Relaxed point defects in ZrPdAs (Pmmn)

Each is one defect in a periodic cell, named by the atoms that it adds and removes. Nearby atoms may have rearranged, and its site needn't be the most stable one. Unless it was free, the lattice is the bulk crystal's, which may come from another functional.

One interstitial He atom (As20HePd20Zr20), relaxed in r2SCAN with the lattice free:
61
Lattice="0 19.6834 6.8198 3.9143 -19.6645 -0.0545 0 39.329 0.109" pbc="T T T"
Zr 0.972 1.34 0.134
Zr 0.972 8.75 0.229
Zr 0.972 21.001 0.194
Zr 0.972 28.253 0.278
Pd 0.972 13.347 0.839
Pd 0.972 16.292 0.838
Pd 0.972 32.974 0.894
Pd 0.972 35.949 0.889
Zr 0.972 4.862 0.999
Zr 0.972 24.573 1.076
As 2.935 2.984 1.591
As 2.939 6.893 1.624
As 2.925 22.648 1.645
As 2.926 -4.862 1.688
As 2.933 14.802 1.742
As 2.92 26.557 1.678
As 0.972 11.002 1.813
As 0.972 18.655 1.776
As 0.972 30.606 1.844
As 0.972 38.319 1.828
Pd 2.933 0.579 2.337
Pd 2.926 9.338 2.405
Pd 2.927 20.244 2.391
Pd 2.933 29.002 2.46
Zr 2.929 -2.468 3.06
Zr 2.936 12.404 3.132
Zr 2.931 17.197 3.115
Pd 2.938 4.928 3.243
Zr 2.923 32.068 3.186
Pd 2.921 24.592 3.297
Pd 0.972 14.798 3.496
Zr 0.972 7.38 3.619
Pd 0.972 34.463 3.551
Zr 0.972 22.192 3.691
Zr 0.972 27.017 3.674
Zr 0.972 41.819 3.707
Pd 0.972 10.437 4.426
Pd 0.972 19.132 4.397
Pd 0.972 30.139 4.447
Pd 0.972 38.795 4.448
As 2.93 1.061 4.961
As 2.94 8.835 5.021
As 2.929 20.725 5.016
As 0.972 44.166 5.019
As 0.972 16.731 5.145
As 0.972 24.59 5.05
As 2.919 28.5 5.075
As 0.972 12.867 5.155
As 0.972 32.543 5.218
As 0.972 36.394 5.2
Zr 2.927 14.808 5.752
Zr 2.932 34.472 5.806
Pd 2.923 3.439 5.902
Pd 2.619 6.427 5.918
Pd 2.936 23.103 5.956
Pd 3.24 26.091 5.973
He 0.972 26.602 6.511
Zr 2.941 11.238 6.603
Zr 2.93 18.381 6.596
Zr 2.918 30.903 6.658
Zr 2.929 38.046 6.651
